Relaxed structures from a DFT study of the L12 Al3Sc(111) / 15 O atoms per nm² / L12 Al3Sc(111) junction

They can include metastable forms and reference structures, such as a clean host or a free molecule. Learned potentials proposed many of the starting structures, and made any amorphous part.

One of the parted halves (45 Al and 15 Sc atoms), relaxed in r2SCAN with the first 24 atoms held:
60
Lattice="10.0101 0 0 -5.005 8.669 0 0 0 37" pbc="T T F"
Al 1.638 0 27.548
Sc 6.643 0 27.548
Al 4.14 1.445 27.548
Al 9.145 1.445 27.548
Sc 1.638 2.89 27.548
Al 6.643 2.89 27.548
Al -0.865 4.335 27.548
Al 4.14 4.335 27.548
Al 1.638 5.779 27.548
Sc 6.643 5.779 27.548
Al -0.865 7.224 27.548
Al 4.14 7.224 27.548
Al 4.974 0 29.907
Sc 9.979 0 29.907
Al 2.472 1.445 29.907
Al 7.477 1.445 29.907
Al -0.031 2.89 29.907
Sc 4.974 2.89 29.907
Al 2.472 4.335 29.907
Al 7.477 4.335 29.907
Sc -0.031 5.779 29.907
Al 4.974 5.779 29.907
Al -2.533 7.224 29.907
Al 2.472 7.224 29.907
Al 4.125 1.421 20.332
Al 9.128 1.469 20.329
Al 6.673 2.89 20.329
Al -0.88 4.309 20.332
Al 4.124 4.36 20.332
Al 1.666 5.778 20.329
Al -0.881 7.249 20.334
Al 4.125 7.198 20.332
Al -3.337 8.667 20.331
Sc 6.641 -0.001 20.488
Sc 1.637 2.889 20.487
Sc 6.643 5.781 20.487
Al 4.949 0 22.778
Sc 9.982 0.001 22.835
Al 2.486 1.424 22.777
Al 7.491 1.466 22.776
Al -0.056 2.889 22.777
Sc 4.977 2.89 22.835
Al 7.49 4.313 22.776
Al 2.485 4.356 22.776
Sc -0.028 5.779 22.837
Al 4.949 5.78 22.777
Al -2.519 7.246 22.777
Al 2.485 7.203 22.776
Sc 3.306 0 25.166
Al 8.307 0 25.176
Al 0.806 1.449 25.177
Al 5.811 1.441 25.177
Al 3.302 2.889 25.177
Sc 8.311 2.89 25.164
Al 0.807 4.331 25.178
Al 5.811 4.338 25.177
Al -1.703 5.78 25.177
Sc 3.306 5.779 25.164
Al 0.807 7.228 25.178
Al 5.811 7.22 25.177

One of the parted halves (45 Al, 13 O and 16 Sc atoms), relaxed in r2SCAN with the first 24 atoms held:
74
Lattice="10.0101 0 0 -5.005 8.669 0 0 0 37" pbc="T T F"
Al 1.668 0 6.5
Sc 6.673 0 6.5
Al -0.834 1.445 6.5
Al 4.171 1.445 6.5
Sc 1.668 2.89 6.5
Al 6.673 2.89 6.5
Al -0.834 4.335 6.5
Al 4.171 4.335 6.5
Sc -3.337 5.779 6.5
Al 1.668 5.779 6.5
Al -0.834 7.224 6.5
Al 4.171 7.224 6.5
Sc 3.337 0 8.859
Al 8.342 0 8.859
Al 0.834 1.445 8.859
Al 5.839 1.445 8.859
Sc -1.668 2.89 8.859
Al 3.337 2.89 8.859
Al 0.834 4.335 8.859
Al 5.839 4.335 8.859
Al -1.668 5.779 8.859
Sc 3.337 5.779 8.859
Al -4.171 7.224 8.859
Al 0.834 7.224 8.859
Sc 10.008 0 11.212
Al 7.511 1.441 11.247
Al 0.013 2.885 11.242
Sc 5.022 2.888 11.246
Al -2.49 4.316 11.216
Sc -0.001 5.778 11.221
Al 4.993 5.777 11.217
Al -2.491 7.24 11.217
Al 2.499 7.22 11.245
Al 5.008 0.004 11.251
Al 2.513 1.449 11.262
Al 2.506 4.339 11.265
Sc 6.689 5.75 13.518
Al 9.174 1.409 13.584
Al 6.666 2.873 13.649
Al -0.821 4.366 13.558
Al 4.146 4.355 13.615
Al 1.699 5.802 13.644
Al 4.147 7.201 13.581
Al -0.838 7.262 13.593
Al -3.304 8.666 13.584
Sc 6.671 0.006 13.665
Al 4.156 1.43 13.683
Sc 1.627 2.894 13.687
Al 5.877 7.156 15.842
Al 1.019 1.37 16.013
Sc -1.609 2.946 15.993
Al 5.882 4.387 15.97
Al 1.072 4.457 16.018
Al -1.693 5.865 15.955
Al 5.869 1.349 16.244
Al 3.275 8.605 16.205
Al 3.228 2.864 16.319
Al 0.943 7.37 16.284
O -4.961 8.605 16.614
O 5 2.914 16.696
O 0.024 5.842 16.657
O 7.562 1.435 16.945
O 5.151 5.808 16.862
O -2.587 7.175 16.853
O -2.519 4.518 17.019
O 5.08 0.015 17.205
O 2.419 1.477 17.167
O 2.487 4.291 17.155
O 2.535 7.277 17.185
Sc 3.539 5.772 18.075
Sc -1.738 8.531 18.077
Sc -3.402 5.952 18.619
O 4.881 5.739 19.433
O -2.358 7.341 19.433

One of the parted halves (45 Al and 14 Sc atoms), relaxed in r2SCAN with the first 24 atoms held:
59
Lattice="10.0101 0 0 -5.005 8.669 0 0 0 37" pbc="T T F"
Al 1.638 0 27.548
Sc 6.643 0 27.548
Al 4.14 1.445 27.548
Al 9.145 1.445 27.548
Sc 1.638 2.89 27.548
Al 6.643 2.89 27.548
Al -0.865 4.335 27.548
Al 4.14 4.335 27.548
Al 1.638 5.779 27.548
Sc 6.643 5.779 27.548
Al -0.865 7.224 27.548
Al 4.14 7.224 27.548
Al 4.974 0 29.907
Sc 9.979 0 29.907
Al 2.472 1.445 29.907
Al 7.477 1.445 29.907
Al -0.031 2.89 29.907
Sc 4.974 2.89 29.907
Al 2.472 4.335 29.907
Al 7.477 4.335 29.907
Sc -0.031 5.779 29.907
Al 4.974 5.779 29.907
Al -2.533 7.224 29.907
Al 2.472 7.224 29.907
Al 4.136 1.444 20.338
Al 9.141 1.449 20.339
Al 1.637 5.781 20.335
Al 1.702 0.03 20.437
Al 6.707 2.863 20.438
Al -0.874 4.265 20.439
Al 4.078 4.378 20.441
Al 4.078 7.184 20.442
Al -0.874 7.297 20.438
Sc 6.64 0.002 20.494
Sc 1.634 2.89 20.494
Al 7.458 4.366 22.678
Al 5.009 5.78 22.678
Al -2.552 7.194 22.676
Al 2.479 1.418 22.788
Al 7.484 1.473 22.788
Al -0.059 2.899 22.79
Al 2.491 4.355 22.789
Al 2.491 7.206 22.789
Al -0.059 8.662 22.79
Sc 9.972 0.014 22.856
Sc 4.967 2.877 22.855
Sc -0.015 5.78 22.854
Al 0.809 1.444 25.187
Al 5.814 1.446 25.187
Al 3.303 2.895 25.187
Sc 8.309 2.892 25.157
Al 0.8 4.33 25.187
Al 5.812 4.342 25.172
Al -1.707 5.78 25.172
Sc 3.308 5.78 25.158
Al 0.8 7.23 25.187
Al 5.812 7.217 25.172
Sc -1.702 8.667 25.157
Al 3.303 8.665 25.187

One of the parted halves (45 Al, 12 O and 15 Sc atoms), relaxed in r2SCAN with the first 24 atoms held:
72
Lattice="10.0101 0 0 -5.005 8.669 0 0 0 37" pbc="T T F"
Al 1.668 0 6.5
Sc 6.673 0 6.5
Al -0.834 1.445 6.5
Al 4.171 1.445 6.5
Sc 1.668 2.89 6.5
Al 6.673 2.89 6.5
Al -0.834 4.335 6.5
Al 4.171 4.335 6.5
Sc -3.337 5.779 6.5
Al 1.668 5.779 6.5
Al -0.834 7.224 6.5
Al 4.171 7.224 6.5
Sc 3.337 0 8.859
Al 8.342 0 8.859
Al 0.834 1.445 8.859
Al 5.839 1.445 8.859
Sc -1.668 2.89 8.859
Al 3.337 2.89 8.859
Al 0.834 4.335 8.859
Al 5.839 4.335 8.859
Al -1.668 5.779 8.859
Sc 3.337 5.779 8.859
Al -4.171 7.224 8.859
Al 0.834 7.224 8.859
Sc 0 0 11.216
Al 4.997 0 11.245
Al 2.507 1.436 11.247
Al 7.512 1.453 11.246
Al -0.008 2.89 11.245
Sc 5.005 2.89 11.216
Al -2.498 4.326 11.246
Al 2.507 4.343 11.246
Sc 0 5.779 11.216
Al 4.997 5.779 11.245
Al -2.498 7.233 11.246
Al 2.507 7.216 11.246
Al 1.688 0 13.62
Sc 6.673 0 13.613
Al 4.162 1.429 13.621
Al -0.843 1.461 13.621
Sc 1.668 2.89 13.614
Al 6.693 2.89 13.619
Al -0.843 4.319 13.621
Al 4.162 4.351 13.621
Sc -3.337 5.779 13.613
Al 1.688 5.78 13.62
Al -0.843 7.24 13.621
Al 4.162 7.208 13.621
Al 8.245 0 16.081
Al 5.885 1.362 16.08
Al 0.881 1.528 16.081
Al 3.24 2.89 16.082
Al 0.881 4.252 16.082
Al 5.886 4.418 16.08
Al -1.765 5.78 16.08
Al -4.124 7.142 16.079
Al 0.881 7.308 16.082
O -0.001 0 16.638
O 5.004 2.89 16.638
O -0.001 5.78 16.638
O 5.074 0.001 17.039
O 7.472 1.385 17.037
O 2.467 1.506 17.039
O 0.068 2.89 17.04
O 2.467 4.275 17.04
O -2.538 4.395 17.038
O 5.074 5.78 17.037
O -2.538 7.164 17.037
O 2.467 7.285 17.039
Sc 3.335 0 17.842
Sc 8.34 2.89 17.842
Sc 3.337 5.781 17.842

One of the parted halves (45 Al, 1 O and 15 Sc atoms), relaxed in r2SCAN with the first 24 atoms held:
61
Lattice="10.0101 0 0 -5.005 8.669 0 0 0 37" pbc="T T F"
Al 1.638 0 27.548
Sc 6.643 0 27.548
Al 4.14 1.445 27.548
Al 9.145 1.445 27.548
Sc 1.638 2.89 27.548
Al 6.643 2.89 27.548
Al -0.865 4.335 27.548
Al 4.14 4.335 27.548
Al 1.638 5.779 27.548
Sc 6.643 5.779 27.548
Al -0.865 7.224 27.548
Al 4.14 7.224 27.548
Al 4.974 0 29.907
Sc 9.979 0 29.907
Al 2.472 1.445 29.907
Al 7.477 1.445 29.907
Al -0.031 2.89 29.907
Sc 4.974 2.89 29.907
Al 2.472 4.335 29.907
Al 7.477 4.335 29.907
Sc -0.031 5.779 29.907
Al 4.974 5.779 29.907
Al -2.533 7.224 29.907
Al 2.472 7.224 29.907
O 5.716 7.375 19.457
Al 1.669 0.04 20.248
Al 4.11 1.374 20.31
Al 6.652 2.873 20.309
Al -0.859 4.315 20.312
Al 1.707 5.767 20.308
Al 4.084 7.215 20.253
Al 9.096 1.522 20.403
Al 4.117 4.283 20.382
Sc 6.624 5.804 20.368
Al -0.815 7.216 20.384
Sc 1.628 2.868 20.51
Sc 1.654 8.663 20.512
Al 4.958 5.783 22.728
Al -2.528 7.24 22.727
Sc 9.967 0.022 22.84
Al 2.473 1.419 22.804
Al 7.478 1.475 22.787
Al -0.058 2.903 22.79
Sc 4.963 2.861 22.842
Al 2.499 4.346 22.783
Al 7.484 4.32 22.752
Sc 0.003 5.775 22.843
Al 2.493 7.212 22.805
Al -0.056 8.651 22.786
Al 8.311 0 25.186
Al 0.803 1.445 25.187
Al 5.809 1.44 25.184
Al 3.304 2.887 25.182
Sc 8.312 2.889 25.162
Al 0.808 4.331 25.184
Al 5.815 4.339 25.173
Al -1.705 5.777 25.173
Sc 3.314 5.778 25.157
Al 0.807 7.225 25.182
Al 5.816 7.213 25.169
Sc -1.702 8.661 25.158
